Relaxed structures from a DFT study of these cases:
- tricarbonyl(1,3-cyclohexadiene)ruthenium adsorbed on a full inhibitor layer of bis(dimethylamino)dimethylsilane (bound by SiMe2(NMe2)2 → SiC6H17N2* + ½ H2; 1.9 per nm²) on bare Ru(0001)
- the reaction Ru(chd)(CO)3 → Ru(chd)(CO)2* + CO* (Ru(chd)(CO)3 = tricarbonyl(1,3-cyclohexadiene)ruthenium) at a full inhibitor layer of bis(dimethylamino)dimethylsilane (bound by SiMe2(NMe2)2 → SiC6H17N2* + ½ H2; 1.9 per nm²) on bare Ru(0001)
- the reaction Ru(chd)(CO)3 → Ru(chd)(CO)3* (between the inhibitors; Ru(chd)(CO)3 = tricarbonyl(1,3-cyclohexadiene)ruthenium) at a full inhibitor layer of bis(dimethylamino)dimethylsilane (bound by SiMe2(NMe2)2 → SiC6H17N2* + ½ H2; 1.9 per nm²) on bare Ru(0001)
- the reaction Ru(chd)(CO)3 → C9H7O3Ru* + H* (by C-H scission; Ru(chd)(CO)3 = tricarbonyl(1,3-cyclohexadiene)ruthenium) at a full inhibitor layer of bis(dimethylamino)dimethylsilane (bound by SiMe2(NMe2)2 → SiC6H17N2* + ½ H2; 1.9 per nm²) on bare Ru(0001)
- the reaction [C6H17N2Si]* + Ru(chd)(CO)3 → [C6H17N2Si]Ru(chd)(CO)2* + CO (Ru(chd)(CO)3 = tricarbonyl(1,3-cyclohexadiene)ruthenium) at a full inhibitor layer of bis(dimethylamino)dimethylsilane (bound by SiMe2(NMe2)2 → SiC6H17N2* + ½ H2; 1.9 per nm²) on bare Ru(0001)
- tricarbonyl(1,3-cyclohexadiene)ruthenium adsorbed on a full inhibitor layer of bis(dimethylamino)dimethylsilane (bound by SiMe2(NMe2)2 → SiC6H17N2* + ½ H2; 1.9 per nm²), less one molecule per cell, on bare Ru(0001)
- the reaction Ru(chd)(CO)3 → Ru(chd)(CO)2* + CO* (Ru(chd)(CO)3 = tricarbonyl(1,3-cyclohexadiene)ruthenium) at a full inhibitor layer of bis(dimethylamino)dimethylsilane (bound by SiMe2(NMe2)2 → SiC6H17N2* + ½ H2; 1.9 per nm²), less one molecule per cell, on bare Ru(0001)

They can include metastable forms and reference structures, such as a clean host or a free molecule. Learned potentials proposed many of the starting structures, and made any amorphous part.

A slab (C27H59N6O3Ru101Si3), relaxed in r2SCAN+rVV10 with the first 50 atoms held:
199
Lattice="13.485 0 0 -6.7425 11.6784 0 0 0 30" pbc="T T F"
Ru 0 1.557 6
Ru 2.697 1.557 6
Ru 5.394 1.557 6
Ru 8.091 1.557 6
Ru 10.788 1.557 6
Ru -1.349 3.893 6
Ru 1.348 3.893 6
Ru 4.045 3.893 6
Ru 6.742 3.893 6
Ru 9.439 3.893 6
Ru -2.697 6.229 6
Ru 0 6.229 6
Ru 2.697 6.229 6
Ru 5.394 6.229 6
Ru 8.091 6.229 6
Ru -4.046 8.564 6
Ru -1.349 8.564 6
Ru 1.348 8.564 6
Ru 4.045 8.564 6
Ru 6.742 8.564 6
Ru -5.394 10.9 6
Ru -2.697 10.9 6
Ru 0 10.9 6
Ru 2.697 10.9 6
Ru 5.394 10.9 6
Ru 1.348 0.779 8.126
Ru 4.045 0.779 8.126
Ru 6.742 0.779 8.126
Ru 9.439 0.779 8.126
Ru 12.136 0.779 8.126
Ru 0 3.114 8.126
Ru 2.697 3.114 8.126
Ru 5.394 3.114 8.126
Ru 8.091 3.114 8.126
Ru 10.788 3.114 8.126
Ru -1.349 5.45 8.126
Ru 1.348 5.45 8.126
Ru 4.045 5.45 8.126
Ru 6.742 5.45 8.126
Ru 9.439 5.45 8.126
Ru -2.697 7.786 8.126
Ru 0 7.786 8.126
Ru 2.697 7.786 8.126
Ru 5.394 7.786 8.126
Ru 8.091 7.786 8.126
Ru -4.046 10.121 8.126
Ru -1.349 10.121 8.126
Ru 1.348 10.121 8.126
Ru 4.045 10.121 8.126
Ru 6.742 10.121 8.126
Ru 2.695 1.556 10.246
Ru 8.085 1.553 10.239
Ru 10.804 1.556 10.25
Ru -1.338 3.887 10.24
Ru 9.446 3.895 10.236
Ru -2.7 6.233 10.248
Ru 2.696 6.228 10.245
Ru 8.087 6.222 10.247
Ru -4.045 8.569 10.243
Ru -1.352 8.566 10.234
Ru 1.352 8.561 10.249
Ru 6.743 8.577 10.233
Ru -5.389 10.887 10.239
Ru -0.009 1.574 10.279
Ru 5.394 1.557 10.253
Ru 1.34 3.891 10.265
Ru 4.053 3.898 10.256
Ru 6.728 3.898 10.263
Ru 0.005 6.229 10.256
Ru 5.39 6.218 10.251
Ru 4.028 8.553 10.255
Ru -2.716 10.891 10.257
Ru 0.001 10.904 10.264
Ru 2.695 10.904 10.256
Ru 5.392 10.907 10.264
Ru 1.375 0.783 12.287
Ru 4.054 0.774 12.261
Ru 6.75 0.767 12.28
Ru 9.444 0.808 12.322
Ru 2.677 3.114 12.274
Ru 8.088 3.12 12.252
Ru 10.745 3.076 12.299
Ru -1.357 5.478 12.297
Ru 1.354 5.481 12.283
Ru 9.442 5.459 12.269
Ru -2.655 7.75 12.301
Ru -0.01 7.787 12.286
Ru 5.42 7.811 12.26
Ru 8.075 7.787 12.288
Ru -1.337 10.124 12.313
Ru 1.314 10.135 12.281
Ru 4.047 10.086 12.302
Ru 6.756 10.076 12.268
Ru 12.185 0.734 12.363
Ru 5.384 3.087 12.367
Ru -0.021 3.172 12.403
Ru 4.015 5.463 12.354
Ru 6.773 5.475 12.363
Ru 2.672 7.84 12.381
Ru -4.013 10.14 12.498
H -4.025 8.446 13.293
C 10.18 2.234 14.215
H 3.149 9.987 14.196
H 9.845 1.152 14.293
H 1.038 1.371 14.329
H -0.786 5.606 14.343
C 3.135 8.861 14.265
H -1.482 9.735 14.289
H -2.342 4.687 14.448
C 3.874 5.467 14.512
H 4.162 8.584 14.548
H -5.914 11.268 14.473
H 3.225 2.89 14.647
N 5.352 2.971 14.61
N 6.798 5.6 14.64
N 12.548 0.668 14.675
H 6.366 1.136 14.663
H 4.046 1.327 14.703
H 7.389 7.623 14.662
C -3.559 10.432 14.666
H 9.418 2.786 14.77
N -0.581 3.522 14.76
H 2.983 4.924 14.837
H 8.885 5.807 14.765
H 5.64 7.376 14.754
H -3.882 11.461 14.819
C 0.508 0.559 14.868
H 7.403 2.526 14.926
H 8.304 4.151 14.905
C -1.335 4.787 14.866
H 3.761 6.474 14.911
H 0.004 7.964 14.95
H 5.52 10.286 14.949
H 1.415 11.169 14.913
C 6.421 2.12 15.149
Si 11.774 2.192 15.135
C 4.086 2.359 15.064
C 6.604 6.993 15.094
C -2.088 10.322 15.051
H -1.619 11.302 15.108
Si 5.356 4.672 15.18
C 8.092 5.174 15.191
H 1.023 6.55 15.159
H 1.201 4.486 15.273
H -5.456 9.598 15.417
C 5.216 11.223 15.428
H 4.128 11.27 15.437
C -4.378 9.544 15.535
C 0.713 7.483 15.635
H 1.194 2.772 15.686
C 0.586 3.669 15.652
H 0.799 0.609 15.928
H -1.416 5.128 15.908
Si 2.21 8.555 15.881
C 1.369 11.252 16.005
C -3.881 8.316 16.061
H 6.313 1.981 16.233
H 4.016 2.346 16.159
H 6.645 7.066 16.19
H 8.965 7.465 16.245
H 8.681 0.472 16.3
H 8.113 5.262 16.287
C -1.864 9.565 16.337
H 0.321 11.442 16.274
C -2.535 8.308 16.493
H 5.574 11.233 16.466
H 0.19 7.256 16.568
H 0.272 3.917 16.674
N 1.864 10.07 16.659
H -0.863 9.633 16.752
H 4.799 9.059 16.878
C 11.535 2.22 16.998
H -2.092 7.438 16.959
N 3.212 7.695 17.011
C 5.544 4.541 17.051
H 10.778 1.495 17.304
H 11.19 3.205 17.326
H 2.018 5.987 17.288
H 6.43 3.975 17.351
H -1.032 1.995 17.549
H 4.677 4.052 17.5
H 5.621 5.529 17.507
C 4.368 8.349 17.586
Ru -3.612 9.766 17.714
C 2.705 6.623 17.846
H 5.144 7.617 17.838
C -3.837 11.655 17.797
O 2.745 1.116 17.866
C 1.644 10.136 18.092
H 3.53 5.994 18.19
H 0.587 10.327 18.334
H 4.144 8.901 18.512
H 2.229 10.95 18.543
H 1.934 9.205 18.576
C -5.257 9.309 18.561
H 2.179 6.983 18.746
O 7.213 9.039 19.029
C -2.575 9.519 19.293
O -1.935 9.379 20.235

A slab (C27H59N6O3Ru101Si3), relaxed in r2SCAN+rVV10 with the first 50 atoms held:
199
Lattice="13.485 0 0 -6.7425 11.6784 0 0 0 30" pbc="T T F"
Ru 0 1.557 6
Ru 2.697 1.557 6
Ru 5.394 1.557 6
Ru 8.091 1.557 6
Ru 10.788 1.557 6
Ru -1.349 3.893 6
Ru 1.348 3.893 6
Ru 4.045 3.893 6
Ru 6.742 3.893 6
Ru 9.439 3.893 6
Ru -2.697 6.229 6
Ru 0 6.229 6
Ru 2.697 6.229 6
Ru 5.394 6.229 6
Ru 8.091 6.229 6
Ru -4.046 8.564 6
Ru -1.349 8.564 6
Ru 1.348 8.564 6
Ru 4.045 8.564 6
Ru 6.742 8.564 6
Ru -5.394 10.9 6
Ru -2.697 10.9 6
Ru 0 10.9 6
Ru 2.697 10.9 6
Ru 5.394 10.9 6
Ru 1.348 0.779 8.126
Ru 4.045 0.779 8.126
Ru 6.742 0.779 8.126
Ru 9.439 0.779 8.126
Ru 12.136 0.779 8.126
Ru 0 3.114 8.126
Ru 2.697 3.114 8.126
Ru 5.394 3.114 8.126
Ru 8.091 3.114 8.126
Ru 10.788 3.114 8.126
Ru -1.349 5.45 8.126
Ru 1.348 5.45 8.126
Ru 4.045 5.45 8.126
Ru 6.742 5.45 8.126
Ru 9.439 5.45 8.126
Ru -2.697 7.786 8.126
Ru 0 7.786 8.126
Ru 2.697 7.786 8.126
Ru 5.394 7.786 8.126
Ru 8.091 7.786 8.126
Ru -4.046 10.121 8.126
Ru -1.349 10.121 8.126
Ru 1.348 10.121 8.126
Ru 4.045 10.121 8.126
Ru 6.742 10.121 8.126
Ru 8.085 1.55 10.24
Ru 2.692 1.556 10.245
Ru -1.339 3.888 10.236
Ru 9.445 3.894 10.23
Ru 2.701 6.226 10.237
Ru -4.045 8.575 10.248
Ru -1.345 8.567 10.231
Ru 6.741 8.574 10.24
Ru -5.391 10.889 10.237
Ru -0.011 1.574 10.279
Ru 5.398 1.559 10.253
Ru 10.804 1.552 10.254
Ru 1.339 3.889 10.261
Ru 4.052 3.896 10.253
Ru 6.729 3.898 10.265
Ru -2.702 6.233 10.253
Ru 0.008 6.231 10.259
Ru 5.392 6.219 10.251
Ru 8.085 6.222 10.257
Ru 4.04 8.55 10.263
Ru 1.352 8.557 10.255
Ru -2.711 10.893 10.254
Ru -0.002 10.907 10.263
Ru 2.696 10.906 10.253
Ru 5.394 10.904 10.265
Ru 1.371 0.785 12.284
Ru 4.053 0.779 12.257
Ru 6.747 0.772 12.281
Ru 9.447 0.819 12.322
Ru 2.673 3.109 12.27
Ru 8.089 3.127 12.255
Ru 10.746 3.079 12.293
Ru -1.347 5.47 12.295
Ru 1.353 5.481 12.278
Ru 4.007 5.465 12.343
Ru 9.439 5.455 12.284
Ru -2.677 7.776 12.295
Ru -0.025 7.766 12.288
Ru 5.421 7.801 12.28
Ru 8.091 7.808 12.288
Ru -1.35 10.126 12.308
Ru 1.352 10.114 12.305
Ru 4.065 10.087 12.301
Ru 6.758 10.075 12.272
Ru 12.185 0.732 12.368
Ru 5.376 3.084 12.36
Ru -0.02 3.17 12.402
Ru 6.758 5.462 12.375
Ru 2.659 7.832 12.379
Ru -4.004 10.119 12.417
H -4.023 7.013 13.353
C 2.598 9.156 14.105
H 1.772 9.978 14.128
C 10.157 2.263 14.212
H 9.788 1.192 14.305
H -0.798 5.607 14.332
H -1.437 9.713 14.27
H 3.538 9.754 14.272
H 1.026 1.324 14.35
H -2.357 4.694 14.452
C 3.804 5.455 14.49
H -5.964 11.233 14.531
N 5.315 2.956 14.601
C -3.555 10.335 14.586
N 12.517 0.671 14.684
H 6.29 1.106 14.675
H 4.018 1.299 14.682
H 3.191 2.859 14.691
H 9.406 2.854 14.741
N 6.72 5.594 14.666
H 5.555 7.384 14.662
H 7.313 7.615 14.663
H -3.908 11.358 14.729
H 7.373 2.476 14.792
N -0.596 3.525 14.757
H 2.906 4.908 14.784
C 0.473 0.536 14.901
C -1.347 4.792 14.861
H 8.817 5.675 14.872
H 3.689 6.465 14.887
H -0.112 7.886 14.978
C -2.094 10.266 15.018
H 5.457 10.298 14.99
C 6.4 2.109 15.11
Si 11.751 2.204 15.132
C 4.065 2.323 15.071
C 6.503 7.002 15.064
H -1.661 11.259 15.113
H 8.113 4.095 15.193
Si 5.278 4.658 15.175
H 1.008 6.549 15.173
H 1.393 11.457 15.202
H 1.179 4.486 15.289
C 7.964 5.16 15.325
H -5.457 9.483 15.281
C -4.382 9.429 15.415
C 5.157 11.248 15.447
H 4.069 11.316 15.438
C 0.645 7.462 15.649
H 1.177 2.767 15.675
C 0.567 3.662 15.654
Si 2.083 8.618 15.849
H -1.419 5.138 15.902
H 0.747 0.605 15.963
C -3.884 8.218 15.968
H 8.967 7.364 16.143
H 6.366 2.02 16.203
H 4.026 2.278 16.167
H 6.481 7.107 16.159
C -1.889 9.494 16.298
C 1.304 11.357 16.286
H 7.934 5.379 16.401
C -2.547 8.226 16.43
H 5.499 11.272 16.49
H 0.166 7.205 16.597
H 0.253 11.541 16.552
H 8.635 0.488 16.748
H 0.251 3.896 16.68
H -0.898 9.573 16.733
N 3.208 7.753 16.847
H 4.719 9.207 16.811
N 1.738 10.065 16.756
H -2.102 7.357 16.898
C 11.511 2.246 16.996
C 5.445 4.514 17.049
H 2.262 5.871 16.993
H 10.739 1.54 17.307
H 11.186 3.24 17.318
H 6.286 3.885 17.35
H 4.544 4.091 17.496
H 5.6 5.493 17.506
C 4.311 8.45 17.479
H -1.062 2.006 17.55
C 2.76 6.608 17.625
Ru -3.658 9.652 17.644
H 5.118 7.75 17.717
C -3.92 11.538 17.72
O 2.664 1 17.784
H 3.62 6.119 18.083
C 1.509 9.955 18.187
H 2.071 6.872 18.443
H 4.036 8.948 18.421
H 0.458 10.152 18.444
C 8.194 9.138 18.488
H 1.762 8.962 18.554
H 2.118 10.684 18.74
O 7.198 8.823 18.967
C -2.622 9.418 19.221
O -1.969 9.283 20.156

A slab (C18H51N6Ru100Si3), relaxed in r2SCAN+rVV10 with the first 50 atoms held:
178
Lattice="13.485 0 0 -6.7425 11.6784 0 0 0 25" pbc="T T F"
Ru 0 1.557 6
Ru 2.697 1.557 6
Ru 5.394 1.557 6
Ru 8.091 1.557 6
Ru 10.788 1.557 6
Ru -1.349 3.893 6
Ru 1.348 3.893 6
Ru 4.045 3.893 6
Ru 6.742 3.893 6
Ru 9.439 3.893 6
Ru -2.697 6.229 6
Ru 0 6.229 6
Ru 2.697 6.229 6
Ru 5.394 6.229 6
Ru 8.091 6.229 6
Ru -4.046 8.564 6
Ru -1.349 8.564 6
Ru 1.348 8.564 6
Ru 4.045 8.564 6
Ru 6.742 8.564 6
Ru -5.394 10.9 6
Ru -2.697 10.9 6
Ru 0 10.9 6
Ru 2.697 10.9 6
Ru 5.394 10.9 6
Ru 1.348 0.779 8.126
Ru 4.045 0.779 8.126
Ru 6.742 0.779 8.126
Ru 9.439 0.779 8.126
Ru 12.136 0.779 8.126
Ru 0 3.114 8.126
Ru 2.697 3.114 8.126
Ru 5.394 3.114 8.126
Ru 8.091 3.114 8.126
Ru 10.788 3.114 8.126
Ru -1.349 5.45 8.126
Ru 1.348 5.45 8.126
Ru 4.045 5.45 8.126
Ru 6.742 5.45 8.126
Ru 9.439 5.45 8.126
Ru -2.697 7.786 8.126
Ru 0 7.786 8.126
Ru 2.697 7.786 8.126
Ru 5.394 7.786 8.126
Ru 8.091 7.786 8.126
Ru -4.046 10.121 8.126
Ru -1.349 10.121 8.126
Ru 1.348 10.121 8.126
Ru 4.045 10.121 8.126
Ru 6.742 10.121 8.126
Ru 2.697 1.559 10.249
Ru 8.087 1.551 10.24
Ru -1.342 3.889 10.24
Ru 9.446 3.897 10.237
Ru -2.702 6.234 10.248
Ru 2.7 6.225 10.241
Ru 8.09 6.222 10.248
Ru -4.043 8.565 10.25
Ru -1.353 8.568 10.234
Ru 6.743 8.567 10.243
Ru -5.395 10.898 10.237
Ru -2.695 10.9 10.247
Ru -0.009 10.911 10.247
Ru 2.696 10.908 10.247
Ru -0.007 1.569 10.276
Ru 5.397 1.562 10.256
Ru 10.809 1.552 10.259
Ru 1.341 3.888 10.266
Ru 4.052 3.894 10.26
Ru 6.729 3.899 10.265
Ru 0.007 6.23 10.261
Ru 5.393 6.22 10.256
Ru 4.036 8.548 10.264
Ru 1.349 8.558 10.257
Ru 5.394 10.902 10.265
Ru 4.053 0.738 12.28
Ru 1.393 0.772 12.289
Ru 6.734 0.755 12.289
Ru 9.455 0.815 12.325
Ru 2.672 3.113 12.28
Ru 8.091 3.118 12.254
Ru 10.748 3.075 12.305
Ru -1.358 5.478 12.298
Ru 1.355 5.479 12.288
Ru 9.449 5.475 12.276
Ru -2.703 7.805 12.297
Ru -0.042 7.782 12.292
Ru 5.42 7.809 12.278
Ru 8.12 7.81 12.279
Ru -4.033 10.118 12.297
Ru -1.37 10.125 12.297
Ru 1.341 10.12 12.296
Ru 4.057 10.089 12.298
Ru 6.767 10.078 12.272
Ru 12.212 0.715 12.382
Ru 5.384 3.09 12.367
Ru -0.021 3.167 12.404
Ru 4.021 5.475 12.355
Ru 6.781 5.474 12.372
Ru 2.622 7.833 12.39
C 2.479 9.175 14.113
H 1.772 10.106 14.094
C 10.229 2.198 14.222
H 9.87 1.122 14.29
H -0.778 5.553 14.347
H 3.472 9.659 14.313
H 1.148 1.142 14.431
H -2.324 4.635 14.508
C 3.948 5.571 14.515
H 3.219 2.994 14.649
N 5.341 3 14.621
N 6.873 5.622 14.637
N 12.596 0.587 14.723
H 6.206 1.097 14.727
N -0.541 3.478 14.729
H 5.853 7.5 14.698
H 7.626 7.595 14.69
H 3.976 1.394 14.758
H 7.371 2.416 14.848
H 9.481 2.756 14.79
H 8.968 5.732 14.776
H 3.881 6.608 14.846
H -5.884 11.095 14.784
H 8.304 4.099 14.927
C -1.304 4.732 14.89
H 3.028 5.097 14.862
C 0.541 0.435 15.027
H 5.464 10.221 14.996
C 6.374 2.098 15.148
Si 11.832 2.136 15.129
C 4.053 2.439 15.087
C 6.766 7.03 15.077
H -0.061 7.281 15.137
H 1.199 4.521 15.217
Si 5.407 4.718 15.169
C 8.144 5.137 15.198
H -0.541 8.963 15.184
H 1.441 11.591 15.238
H 4.089 11.272 15.402
H 1.32 2.781 15.477
C 5.172 11.175 15.45
C 0.661 3.635 15.564
C 0.045 8.203 15.713
Si 1.815 8.758 15.838
H -1.343 5.056 15.94
H 0.753 0.622 16.092
H 6.32 2.024 16.241
H 3.977 2.465 16.185
H 6.78 7.102 16.174
H 8.163 5.24 16.292
C 1.347 11.47 16.319
H 5.468 11.175 16.508
H 0.396 3.783 16.62
H 0.274 11.522 16.565
H -0.405 8.056 16.7
H 8.573 0.658 16.794
N 2.709 7.626 16.767
H 4.401 8.86 16.758
N 1.939 10.233 16.781
C 11.581 2.205 16.993
C 5.613 4.566 17.046
H 1.152 6.254 17.026
H 4.736 7.142 17.007
H 2.772 5.554 17.139
C 4.036 7.949 17.234
H 10.823 1.48 17.296
H 11.224 3.193 17.299
H 6.404 3.866 17.323
C 2.166 6.439 17.379
H 4.691 4.222 17.52
H 5.862 5.522 17.51
H -0.995 1.993 17.564
C 1.776 10.134 18.222
H 4.062 8.109 18.324
H 2.132 6.531 18.477
H 0.719 10.224 18.525
H 2.152 9.183 18.596
H 2.324 10.942 18.723

A slab (C26H59N6O2Ru101Si3), relaxed in r2SCAN+rVV10 with the first 50 atoms held:
197
Lattice="13.485 0 0 -6.7425 11.6784 0 0 0 30" pbc="T T F"
Ru 0 1.557 6
Ru 2.697 1.557 6
Ru 5.394 1.557 6
Ru 8.091 1.557 6
Ru 10.788 1.557 6
Ru -1.349 3.893 6
Ru 1.348 3.893 6
Ru 4.045 3.893 6
Ru 6.742 3.893 6
Ru 9.439 3.893 6
Ru -2.697 6.229 6
Ru 0 6.229 6
Ru 2.697 6.229 6
Ru 5.394 6.229 6
Ru 8.091 6.229 6
Ru -4.046 8.564 6
Ru -1.349 8.564 6
Ru 1.348 8.564 6
Ru 4.045 8.564 6
Ru 6.742 8.564 6
Ru -5.394 10.9 6
Ru -2.697 10.9 6
Ru 0 10.9 6
Ru 2.697 10.9 6
Ru 5.394 10.9 6
Ru 1.348 0.779 8.126
Ru 4.045 0.779 8.126
Ru 6.742 0.779 8.126
Ru 9.439 0.779 8.126
Ru 12.136 0.779 8.126
Ru 0 3.114 8.126
Ru 2.697 3.114 8.126
Ru 5.394 3.114 8.126
Ru 8.091 3.114 8.126
Ru 10.788 3.114 8.126
Ru -1.349 5.45 8.126
Ru 1.348 5.45 8.126
Ru 4.045 5.45 8.126
Ru 6.742 5.45 8.126
Ru 9.439 5.45 8.126
Ru -2.697 7.786 8.126
Ru 0 7.786 8.126
Ru 2.697 7.786 8.126
Ru 5.394 7.786 8.126
Ru 8.091 7.786 8.126
Ru -4.046 10.121 8.126
Ru -1.349 10.121 8.126
Ru 1.348 10.121 8.126
Ru 4.045 10.121 8.126
Ru 6.742 10.121 8.126
Ru 2.685 1.551 10.248
Ru 5.394 1.557 10.248
Ru 8.085 1.56 10.239
Ru 2.701 6.222 10.25
Ru -4.053 8.561 10.242
Ru -1.342 8.578 10.242
Ru 4.041 8.566 10.249
Ru 6.746 8.569 10.248
Ru -0.003 10.902 10.231
Ru 2.694 10.897 10.248
Ru -0.011 1.562 10.278
Ru 10.799 1.557 10.251
Ru -1.34 3.884 10.256
Ru 1.343 3.886 10.258
Ru 4.056 3.893 10.255
Ru 6.733 3.9 10.272
Ru 9.442 3.891 10.252
Ru -2.698 6.222 10.255
Ru -0.005 6.228 10.258
Ru 5.395 6.219 10.25
Ru 8.088 6.23 10.255
Ru 1.344 8.567 10.25
Ru -5.401 10.907 10.252
Ru -2.68 10.902 10.264
Ru 5.391 10.903 10.251
Ru 6.747 0.749 12.283
Ru 1.376 0.775 12.29
Ru 4.027 0.784 12.287
Ru 9.395 0.76 12.263
Ru 2.68 3.092 12.272
Ru 8.096 3.107 12.273
Ru 10.738 3.118 12.338
Ru -1.359 5.466 12.288
Ru 1.342 5.476 12.278
Ru 4.012 5.464 12.345
Ru 9.44 5.464 12.284
Ru -2.691 7.786 12.308
Ru 0.034 7.761 12.301
Ru 2.673 7.802 12.289
Ru 5.384 7.823 12.273
Ru 8.086 7.807 12.278
Ru -4.051 10.141 12.321
Ru 1.35 10.128 12.298
Ru 4.023 10.08 12.288
Ru 6.74 10.098 12.286
Ru 12.116 0.733 12.379
Ru 0.01 3.127 12.414
Ru 5.403 3.089 12.367
Ru 6.765 5.492 12.382
Ru -1.388 10.107 12.385
H -2.762 8.232 14.126
C -2.489 9.364 14.085
H -3.514 9.861 14.234
H 3.319 2.84 14.531
C 10.393 3.053 14.46
C 3.824 5.542 14.494
H -0.197 7.955 14.522
H 0.394 10.454 14.546
N 12.014 0.574 14.649
N 5.409 3.043 14.62
H -1.349 5.053 14.602
H 5.615 7.555 14.605
H 9.501 2.485 14.749
N -0.189 3.261 14.747
N 6.74 5.73 14.661
H 7.377 7.742 14.722
H 4.079 10.504 14.711
H 0.616 0.225 14.803
H 9.891 0.33 14.763
H 6.393 1.208 14.799
H 4.191 1.325 14.821
H 7.472 2.596 14.818
H 2.914 5.041 14.832
H 0.396 5.281 14.818
H 8.825 5.922 14.829
H 3.738 6.58 14.828
H 6.354 10.462 14.838
H 10.278 4.059 14.871
H 1.43 1.947 15.107
C 4.161 2.396 15.062
H 8.222 4.287 15.11
C -0.458 4.667 15.119
C 6.524 7.138 15.06
C 4.066 11.527 15.117
C 6.509 2.234 15.17
Si 11.86 2.281 15.191
Si 5.319 4.76 15.176
C 6.421 11.503 15.186
C 8.015 5.335 15.285
H 1.763 3.658 15.37
C 1.019 2.875 15.497
H 1.248 7.904 15.531
C 0.165 7.994 15.573
C 0.606 10.342 15.626
H 1.662 10.094 15.752
Si -1.995 9.408 15.93
H -2.602 6.991 15.951
H -4.582 10.253 15.956
H 4.005 2.505 16.144
H -0.258 7.156 16.119
H 0.41 11.293 16.116
H -0.608 4.779 16.204
H 6.442 7.232 16.153
N -0.213 9.269 16.226
H 4.046 11.463 16.214
H 6.494 2.218 16.268
H 3.075 7.995 16.321
H 6.425 11.504 16.286
H 8.006 5.531 16.365
H 2.289 0.237 16.529
H 0.816 2.778 16.573
C -2.763 7.84 16.622
N -2.662 10.829 16.64
H 1.764 6.117 16.71
H -3.846 7.98 16.697
C -4.114 10.888 16.711
C 11.784 2.225 17.075
C 5.43 4.668 17.056
H 5.733 0.177 17.433
H 10.804 1.852 17.383
H 6.291 4.104 17.422
C 3.096 7.704 17.378
H 4.196 1.026 17.545
H -1.611 3.231 17.493
H 4.533 4.21 17.479
H 5.493 5.67 17.485
C 4.672 0.042 17.616
H 12.539 1.602 17.559
C 2.16 6.515 17.647
H 4.139 7.421 17.575
H -2.395 7.574 17.613
H -4.49 10.579 17.699
H 2.724 5.691 18.101
H 3.312 9.789 18.056
C 2.72 8.893 18.229
Ru 0.512 9.09 18.454
C 1.027 6.907 18.58
H -2.2 11.372 18.649
H 0.228 6.174 18.675
C 0.716 10.922 18.798
O 7.74 0.325 19.096
C -1.181 9.005 19.28
C 2.29 8.686 19.582
C 1.366 7.624 19.77
O -2.146 8.942 19.912
H 2.562 9.342 20.401
H 0.904 7.449 20.735
